Relaxed structures: amorphous Al37Hf26Zr21Si16 oxide

A learned potential made each cell by melting and quenching, and DFT then relaxed it at 0 K.

A cell of the glass, with its volume free (Al14Hf9O67Si6Zr8), relaxed in r2SCAN+rVV10:
104
Lattice="10.8704 0 0 0 10.8704 0 0 0 10.8704" pbc="T T T"
Hf 8.028 5.559 0.011
O 10.241 0.243 0.116
O 9.138 3.769 0.246
Zr 9.378 8.207 0.419
O 9.981 6.228 0.535
O 7.523 1.037 0.612
Al 2.842 2.955 0.554
Hf 0.127 4.534 0.628
Al 0.884 10.313 0.643
O 6.75 3.921 0.798
O 3.386 1.302 0.857
O 4.179 3.909 1.198
O 0.491 8.642 1.166
Al 8.985 0.407 1.366
O 1.21 2.892 1.376
O 1.488 5.653 1.53
O 7.993 7.151 1.465
O 3.076 8.17 1.696
O 5.523 8.154 1.845
Al 1.505 7.316 1.9
O 9.146 9.687 2.119
O 0.793 0.145 2.236
Al 5.643 4.004 2.185
O 9.483 1.651 2.511
Al 6.725 7.162 2.626
Si 4.255 8.815 2.642
O 4.45 10.4 2.636
Al 0.566 1.866 2.751
O 6.154 5.519 2.9
Zr 3.833 1.305 3.042
O 5.264 2.736 3.442
O 0.577 7.459 3.44
Zr 10.795 9.452 3.45
O 8.116 3.848 3.57
O 2.006 1.691 3.774
Si 8.968 2.512 3.855
O 10.585 2.937 4.087
O 4.32 8.342 4.185
O 2.062 9.527 4.196
O 7.224 7.359 4.272
Zr 7.196 5.255 4.75
O 8.278 1.676 5.02
O 9.597 8.607 4.961
O 0.038 10.813 4.996
O 3.943 1.116 5.144
O 5.06 4.852 5.144
Si 3 8.522 5.14
O 9.282 6.054 5.267
Hf 0.315 6.68 5.342
O 2.466 6.986 5.314
Hf 1.948 0.455 5.647
Hf 5.055 2.806 5.634
Al 0.217 3.393 5.719
Al 8.248 7.569 5.724
O 1.083 4.893 5.756
O 6.925 3.82 6.384
Hf 3.714 5.617 6.425
O 1.354 2.255 6.455
O 2.823 9.446 6.494
O 7.2 6.377 6.6
O 4.571 7.398 6.642
Hf 10.077 9.697 6.662
O 9.73 3.368 6.795
O 3.583 3.482 6.76
O 6.01 1.559 6.916
O 0.517 8.042 6.853
O 5.303 9.876 7.033
Zr 8.189 2.214 7.098
O 8.329 8.682 7.165
O 9.246 0.507 7.262
O 0.967 10.789 7.438
Al 6.73 5.125 7.665
Si 4.852 8.504 7.741
Si 5.47 0.384 7.902
O 2.376 5.573 7.976
O 5.044 5.153 8.129
Zr 1.997 3.381 8.173
Hf 1.624 9.048 8.384
O 4.061 0.672 8.668
O 6.75 0.024 8.81
O 6.006 8.063 8.847
Al 7.742 8.498 8.828
O 3.629 8.529 8.859
O 10.432 9.523 8.908
Zr 10.37 0.814 8.992
O 8.713 2.037 9.162
O 7.388 4.594 9.185
O 0.95 2.122 9.261
Si 2.03 6.093 9.487
O 8.54 7.141 9.625
O 1.213 7.453 9.562
O 3.29 3.349 9.743
O 5.977 2.508 9.769
O 1.063 4.77 9.773
Hf 5.171 4.272 10.052
O 2.051 10.281 10.214
Al 3.665 0.197 10.325
O 3.424 6.198 10.323
O 7.874 9.378 10.442
Al 7.644 2.684 10.497
Al 6.667 10.672 10.52
Zr 4.746 7.729 10.653
O 5.96 6.195 10.812
O 5.028 10.002 10.79

A cell of the glass, with its volume free (Al12Hf10O64Si6Zr7), relaxed in r2SCAN+rVV10:
99
Lattice="10.4332 0 0 0 10.4332 0 0 0 10.4332" pbc="T T T"
O 9.646 2.807 0.088
O 3.625 4.939 0.166
Hf 8.322 1.182 0.331
Al 1.861 4.802 0.252
O 8.245 5.585 0.436
O 9.172 8.184 0.364
O 6.783 10.244 0.593
O 7.248 2.85 0.722
Zr 5.162 3.512 0.813
O 4.311 9.694 0.83
Al 8.645 3.947 0.981
O 5.952 7.619 0.991
Al 0.397 7.681 1.023
Zr 2.225 9.848 1.083
O 1.156 1.307 1.285
Hf 7.831 7.276 1.59
Si 5.563 10.415 1.636
O 1.126 4.28 1.79
O 2.681 7.977 1.94
O 5.223 1.496 2.004
O 9.109 1.064 2.147
O 0.366 9.126 2.244
Al 1.628 2.648 2.344
O 10.168 6.662 2.345
O 3.308 3.133 2.478
Zr 4.479 7.863 2.643
O 5.926 3.811 2.693
O 9.188 4.006 2.717
Al 0.244 0.406 2.869
O 4.429 5.861 2.896
O 5.672 9.559 2.983
O 7.558 6.092 3.086
O 2.16 0.12 3.194
Al 0.195 5.114 3.158
O 8.146 8.653 3.2
Al 3.381 4.591 3.449
O 0.529 2.15 3.653
O 7.283 1.016 3.79
Hf 5.543 2.199 3.884
Zr 8.913 2.381 3.904
Hf 10.033 7.898 4.007
O 1.859 5.182 4.09
Hf 6.187 5.325 4.157
Si 7.944 9.967 4.162
O 9.61 10.278 4.332
O 5.519 7.305 4.609
O 3.719 9.006 4.65
O 7.138 3.395 4.711
O 4.481 3.954 4.73
O 9.991 5.881 4.743
Si 2.819 10.412 4.681
O 3.809 1.303 4.791
O 1.267 7.938 5.098
O 7.302 9.738 5.601
Si 4.538 7.992 5.708
O 1.741 10.376 5.854
O 9.07 2.322 5.973
O 7.138 5.454 5.981
Zr 1.682 6.029 6.032
O 9.35 8.046 5.961
O 5.828 1.78 6.277
O 3.585 6.793 6.257
Zr 3.812 2.831 6.392
Al 0.563 9.157 6.363
O 2.147 3.891 6.487
Hf 8.89 6.164 6.65
Hf 7.048 3.43 6.811
O 5.161 8.855 6.906
O 0.111 5.175 7.19
O 9.813 10.298 7.223
Hf 6.449 10.43 7.202
Si 9.423 1.455 7.329
O 5.109 4.08 7.413
O 3.208 1.545 7.665
O 0.834 8.089 7.803
Al 1.092 3.893 7.946
O 7.888 1.575 8.006
O 0.205 2.26 8.047
O 8.099 4.52 8.085
O 2.329 5.723 8.239
O 8.682 6.982 8.484
O 6.113 6.861 8.748
O 7.412 9.349 8.653
O 4.949 0.019 8.796
Zr 4.432 5.626 8.794
Hf 9.443 8.851 8.887
Si 3.724 1.077 9.094
Al 1.907 7.348 9.097
Al 7.469 5.706 9.24
O 3.708 7.654 9.299
O 1.578 3.439 9.606
Hf 5.507 8.603 9.579
O 9.855 0.349 9.779
O 2.329 0.592 9.759
Al 0.657 1.816 9.895
O 5.992 4.723 9.854
O 4.416 2.226 9.959
O 1.197 8.722 10.193
O 1.095 6.35 10.422

A cell of the glass, with its volume free (Al14Hf9O65Si5Zr8), relaxed in r2SCAN+rVV10:
101
Lattice="10.7176 0 0 0 10.7176 0 0 0 10.7176" pbc="T T T"
Hf 5.577 1.46 0.094
O 6.799 7.29 0.151
Zr 0.659 6.477 0.486
O 1.985 1.838 0.583
Hf 0.129 2.879 0.62
O 10.144 0.857 0.752
O 5.433 10.275 0.808
O 8.057 9.548 0.888
O 7.404 1.747 0.983
Al 1.108 0.255 1.083
Zr 5.146 6.27 1.06
O 0.95 4.608 1.334
O 10.317 8.114 1.271
Al 8.552 0.434 1.409
O 4.336 8.098 1.357
O 6.029 4.428 1.469
Hf 8.335 7.423 1.538
O 4.467 2.096 1.632
O 2.784 10.334 1.616
Hf 7.959 3.686 1.915
O 8.708 5.529 1.857
O 3.754 5.42 2.295
Al 2.834 1.54 2.387
O 1.274 6.838 2.531
O 9.743 2.893 2.551
O 1.059 1.086 2.749
O 6.523 6.869 2.686
Hf 4.612 9.69 2.723
Zr 4.766 3.71 2.96
Al 0.079 8.07 2.979
O 2.715 3.208 3.129
O 8.795 0.56 3.207
Hf 1.765 5.006 3.227
O 6.769 3.076 3.508
O 9.089 7.964 3.493
O 6.326 10.089 3.495
Al 10.286 1.505 3.56
O 3.865 0.677 3.662
O 0.933 9.319 3.769
O 3.62 8.622 4.062
O 0.118 4.932 4.329
Si 6.544 6.354 4.259
Al 7.461 0.289 4.364
O 5.397 5.22 4.47
Si 2.199 8.96 4.715
O 7.795 5.374 4.782
Al 8.324 8.237 5.072
O 4.601 2.964 5.205
O 6.682 7.657 5.16
O 10.478 1.277 5.344
O 2.648 5.142 5.293
Zr 6.568 3.683 5.545
O 1.678 7.622 5.473
Hf 4.307 0.9 5.607
O 6.569 1.302 5.602
O 2.376 2.078 5.614
O 8.21 9.91 5.579
O 2.397 10.236 5.721
O 8.516 3.266 5.816
Zr 9.648 5.088 5.881
Al 3.124 3.584 6.044
Al 1.312 0.846 6.134
O 9.299 7.27 6.177
Si 2.102 6.343 6.326
Al 9.582 2.165 6.649
O 5.249 10.145 6.78
O 10.647 3.471 7.01
O 0.718 5.783 6.99
Zr 7.259 10.651 7.309
O 5.629 4.232 7.382
O 3.153 6.635 7.485
O 3.724 1.214 7.567
O 8.675 1.181 7.701
O 2.661 3.766 7.757
O 1.015 0.618 7.9
O 8.941 5.423 7.983
Al 0.951 4.313 8.163
Zr 9.324 7.495 8.17
Al 4.255 10.279 8.249
O 0.098 8.77 8.302
O 7.814 8.838 8.418
O 2.694 9.378 8.424
Si 1.181 9.89 8.67
Si 5.427 4.386 8.984
O 6.426 0.348 9.191
Zr 2.743 2.146 9.157
Al 2.903 6.331 9.154
O 4.861 8.845 9.321
O 0.855 3.011 9.431
O 1.326 5.528 9.438
O 4.707 3 9.603
Al 8.536 4.999 9.645
O 6.848 4.636 9.674
O 4.441 5.575 9.712
O 3.816 0.497 9.871
O 9.39 6.564 10.187
Hf 6.652 9.186 10.151
O 1.271 10.019 10.308
O 2.393 7.422 10.481
O 9.143 3.725 10.693
Hf 3.336 9.259 10.654

A cell of the glass, with its volume free (Al14Hf9O65Si6Zr7), relaxed in r2SCAN+rVV10:
101
Lattice="10.6164 0 0 0 10.6164 0 0 0 10.6164" pbc="T T T"
O 5.911 5.717 0.222
O 0.77 5.87 0.259
O 4.83 1.209 0.465
Hf 9.374 9.481 0.542
Al 0.722 1.298 0.606
O 6.287 8.29 0.551
Al 1.989 9.061 0.791
Zr 6.323 10.393 0.798
O 1.883 2.608 1.018
O 2.144 0.161 1.091
Hf 8.47 2.599 1.239
O 3.372 8.156 1.166
Hf 1.371 4.438 1.56
O 3.306 5.251 1.619
O 8.016 6.539 1.641
O 9.9 4.024 1.811
O 0.475 8.649 1.841
O 10.1 1.139 1.905
Zr 5.329 4.644 1.96
O 7.307 1.169 2.13
O 8.044 9.421 2.123
Hf 3.45 1.152 2.25
O 7.373 4.076 2.228
Al 3.452 6.903 2.3
O 4.791 10.182 2.37
Al 8.833 5.215 2.607
O 4.619 2.766 2.701
O 5.151 6.613 2.782
Zr 6.842 7.771 2.766
O 10.145 6.378 3.129
Si 0.576 7.62 3.156
O 2.043 7.048 3.293
O 1.618 4.126 3.489
Al 7.71 0.174 3.578
Al 0.02 1.167 3.604
O 1.829 1.098 3.718
O 6.617 9.454 4.137
Al 4.923 9.862 4.129
O 9.38 0.067 4.209
O 7.57 6.666 4.216
O 5.62 4.351 4.338
O 4.214 0.845 4.402
Al 5.31 2.482 4.362
O 8.831 4.716 4.449
O 10.294 2.6 4.526
O 0.039 8.164 4.644
O 6.851 1.509 4.667
O 3.909 8.601 4.716
Si 0.748 3.759 4.761
Al 7.164 4.931 4.906
Hf 9.486 6.509 5.292
O 0.507 5.159 5.624
Hf 2.657 1.286 5.694
O 4.369 2.742 5.921
O 1.777 3.105 5.939
Zr 9.855 9.655 6.027
O 3.754 6.146 6.072
Si 3.963 7.801 6.122
O 1.118 0.071 6.151
O 8.443 8.127 6.205
O 6.989 3.572 6.312
O 6.802 5.878 6.443
Hf 4.947 4.558 6.591
Zr 7.207 1.538 6.705
O 5.769 0.123 6.818
O 5.39 8.112 6.805
O 8.699 0.382 6.864
Al 6.991 7.565 7.047
O 2.857 8.416 7.156
O 9.301 5.94 7.345
Zr 1.699 4.709 7.353
O 3.277 0.515 7.64
O 10.575 8.963 7.785
Hf 7.857 4.665 7.949
O 8.746 2.809 8.02
Si 4.829 0.281 8.108
O 3.484 4.472 8.147
O 1.361 6.466 8.218
O 0.687 1.625 8.275
Zr 1.288 10.265 8.296
O 5.901 4.594 8.419
O 5.441 1.755 8.637
O 0.27 4.144 8.656
Al 2.643 7.56 8.652
Si 10.186 2.644 8.786
O 6.892 7.338 8.835
O 4.129 6.867 9.267
O 5.074 9.774 9.281
Hf 10.246 6.284 9.365
Al 4.696 5.159 9.582
Al 5.423 8.056 9.601
O 2.014 8.817 9.652
O 8.496 5.267 9.796
Si 5.455 2.405 10.16
O 9.153 7.762 10.217
O 0.213 10.485 10.211
O 7.938 10.517 10.298
O 9.97 2.358 10.362
O 7.011 2.671 10.47
Al 7.496 6.657 10.53
O 4.533 3.665 10.559

A cell of the glass, with its volume free (Al12Hf9O64Si6Zr8), relaxed in r2SCAN+rVV10:
99
Lattice="10.6017 0 0 0 10.6017 0 0 0 10.6017" pbc="T T T"
O 8.03 7.311 0.164
O 1.974 10.376 0.186
Al 10.513 3.29 0.282
O 0.469 1.637 0.426
O 10.272 6.348 0.546
Zr 8.107 5.062 0.627
Hf 6.223 8.317 0.575
O 1.385 4.229 0.657
O 9.953 9.045 0.808
O 5.907 6.33 0.942
Hf 2.862 8.768 0.922
Hf 6.785 1.353 1.142
O 2.995 2.094 1.076
O 7.308 9.842 1.403
O 7.038 3.354 1.483
O 2.238 6.912 1.615
Al 1.636 0.893 1.706
O 9.623 3.894 1.655
O 3.786 4.738 1.733
O 4.77 8.964 1.917
Al 2.382 3.545 1.961
O 8.496 1.383 2.269
Zr 9.141 10.049 2.416
O 5.353 0.989 2.562
O 7.879 5.442 2.631
Si 3.025 5.908 2.624
O 2.905 10.338 2.558
O 0.411 0.148 2.877
Si 4.509 10.288 2.873
O 1.597 2.332 3.022
Zr 8.461 3.311 3.187
O 1.982 4.891 3.382
O 6.794 7.693 3.55
O 3.913 6.74 3.64
O 9.936 8.222 3.678
Hf 8.694 6.661 3.936
Al 5.498 6.7 4.227
Al 0.721 1.242 4.282
O 8.202 10.127 4.279
O 9.996 2.454 4.446
O 9.646 5.005 4.414
O 4.902 9.733 4.386
O 7.13 2.885 4.652
Zr 0.727 3.959 4.772
O 6.166 5.295 4.976
Al 0.236 8.938 5.048
O 1.967 8.752 5.148
Zr 6.83 9.136 5.063
O 4.537 3.07 5.229
Si 6.003 3.699 5.401
O 0.059 0.052 5.509
O 1.688 2.153 5.624
O 8.017 7.304 5.753
O 5.323 7.505 5.859
Zr 3.677 8.907 5.946
O 10.464 7.987 6.524
O 3.696 0.231 6.591
O 0.581 4.543 6.649
Hf 3.458 2.293 6.692
O 6.303 4.068 6.991
O 6.229 9.813 6.986
Hf 6.581 6.105 7.116
Hf 10.029 1.094 7.199
O 8.783 2.722 7.415
O 2.45 6.843 7.417
Al 9.14 7.212 7.386
O 3.149 3.984 7.554
O 8.674 5.524 7.559
Al 1.925 5.158 7.746
O 5.423 1.776 7.839
O 8.648 10.33 7.785
O 7.577 7.826 8.023
O 3.444 8.926 8.044
Al 9.932 4.21 8.097
Zr 1.157 8.455 8.123
Si 7.374 9.424 8.128
O 0.771 10.418 8.261
O 0.444 2.284 8.472
O 5.165 6.385 8.497
Zr 4.783 10.591 8.477
Hf 7.107 2.898 8.593
O 0.652 5.279 8.942
Al 3.609 7.239 8.854
O 3.019 1.458 9.033
O 9.928 7.857 8.963
O 6.449 9.543 9.442
Al 1.264 0.999 9.529
O 6.815 4.678 9.577
O 9.223 3.857 9.77
O 3.084 5.738 9.784
O 7.419 1.49 9.876
O 1.773 7.785 9.912
O 4.863 3.138 10.166
O 4.318 8.205 10.261
Si 3.903 1.89 10.378
Hf 4.909 5.124 10.363
O 4.875 0.594 10.517
Al 1.362 5.906 10.532
Si 9.609 7.716 10.591

A cell of the glass, with its volume free (Al14Hf10O65Si5Zr7), relaxed in r2SCAN+rVV10:
101
Lattice="10.5171 0 0 0 10.5171 0 0 0 10.5171" pbc="T T T"
O 7.467 2.892 0.117
O 7.798 0.226 0.74
O 5.121 1.665 0.693
O 3.091 6.446 0.69
Hf 0.757 1.432 0.896
O 3.921 9.257 0.944
O 0.489 9.644 0.935
O 5.704 4.74 0.974
Si 4.172 7.657 1.022
Hf 2.364 4.501 1.121
O 7.111 8.283 1.207
O 0.624 5.347 1.419
O 8.827 6.089 1.487
O 2.325 2.613 1.822
Zr 6.721 6.146 1.807
O 9.883 2.484 2.023
Si 7.5 9.683 1.951
Al 5.449 1.485 2.44
Si 10.188 6.168 2.438
O 4.936 7.114 2.37
O 1.121 0.537 2.741
O 0.19 7.645 2.693
Al 0.209 9.433 2.706
O 6.251 10.332 2.847
O 3.094 5.057 2.935
O 8.846 9.715 2.89
O 3.927 0.88 3.134
Al 2.31 1.7 3.35
O 5.982 2.848 3.341
O 3.102 8.309 3.382
O 7.059 5.574 3.643
Al 3.513 6.638 3.732
Zr 9.733 3.048 3.838
O 9.848 5.274 3.767
O 1.211 3.17 4.087
Hf 4.295 9.644 4.164
Al 2.384 4.406 4.415
O 0.277 9.685 4.62
Hf 5.837 4.243 4.719
O 4.695 6.027 4.897
O 8.443 7.806 4.907
O 9.165 1.434 5.024
O 2.114 6.032 4.995
O 2.299 1.17 5.052
O 3.726 3.531 5.122
Zr 8.692 9.769 5.087
O 8.078 3.787 5.174
Si 1.535 10.32 5.424
Zr 8.612 5.934 5.462
O 5.484 8.54 5.453
O 2.72 9.22 5.636
O 4.653 0.406 5.82
O 7.186 0.254 6.153
O 5.828 2.814 6.273
O 6.651 5.662 6.314
Al 5.297 6.945 6.324
O 10.513 4.973 6.427
Zr 3.878 2.098 6.521
Zr 7.772 2.271 6.505
Al 1.343 6.147 6.534
O 1.225 0.13 6.979
O 0.7 7.664 7.038
O 9.274 9.462 7.013
Zr 5.713 9.728 7.139
O 3.731 7.237 7.306
O 9.732 2.455 7.547
O 8.677 6.549 7.49
O 2.171 2.698 7.648
Hf 2.295 8.844 7.698
O 6.238 7.827 7.803
Hf 10.101 0.457 8.094
Hf 0.556 3.93 8.13
O 1.995 5.409 8.057
Al 7.159 5.529 8.077
Al 9.689 7.965 8.077
O 7.47 3.674 8.196
O 3.911 10.023 8.191
O 7.933 1.01 8.574
O 5.409 5.192 8.583
O 4.507 2.082 8.691
O 0.513 9.395 8.885
Hf 3.679 6.137 9.091
Al 2.819 2.617 9.318
O 8.317 8.945 9.307
Al 8.665 2.798 9.409
O 6.091 9.9 9.432
O 9.603 4.376 9.481
O 2.425 7.949 9.493
Al 6.739 7.917 9.606
O 10.257 7.16 9.713
Si 7.64 10.389 9.705
O 7.528 6.27 9.772
O 9.929 1.424 9.887
Hf 5.765 3.483 9.94
O 3.591 4.14 9.99
Hf 4.225 0.197 10.144
O 2.409 1.009 10.084
O 1.308 3.301 10.081
O 5.128 7.367 10.215
Al 9.215 5.883 10.274
Al 0.872 8.404 10.292
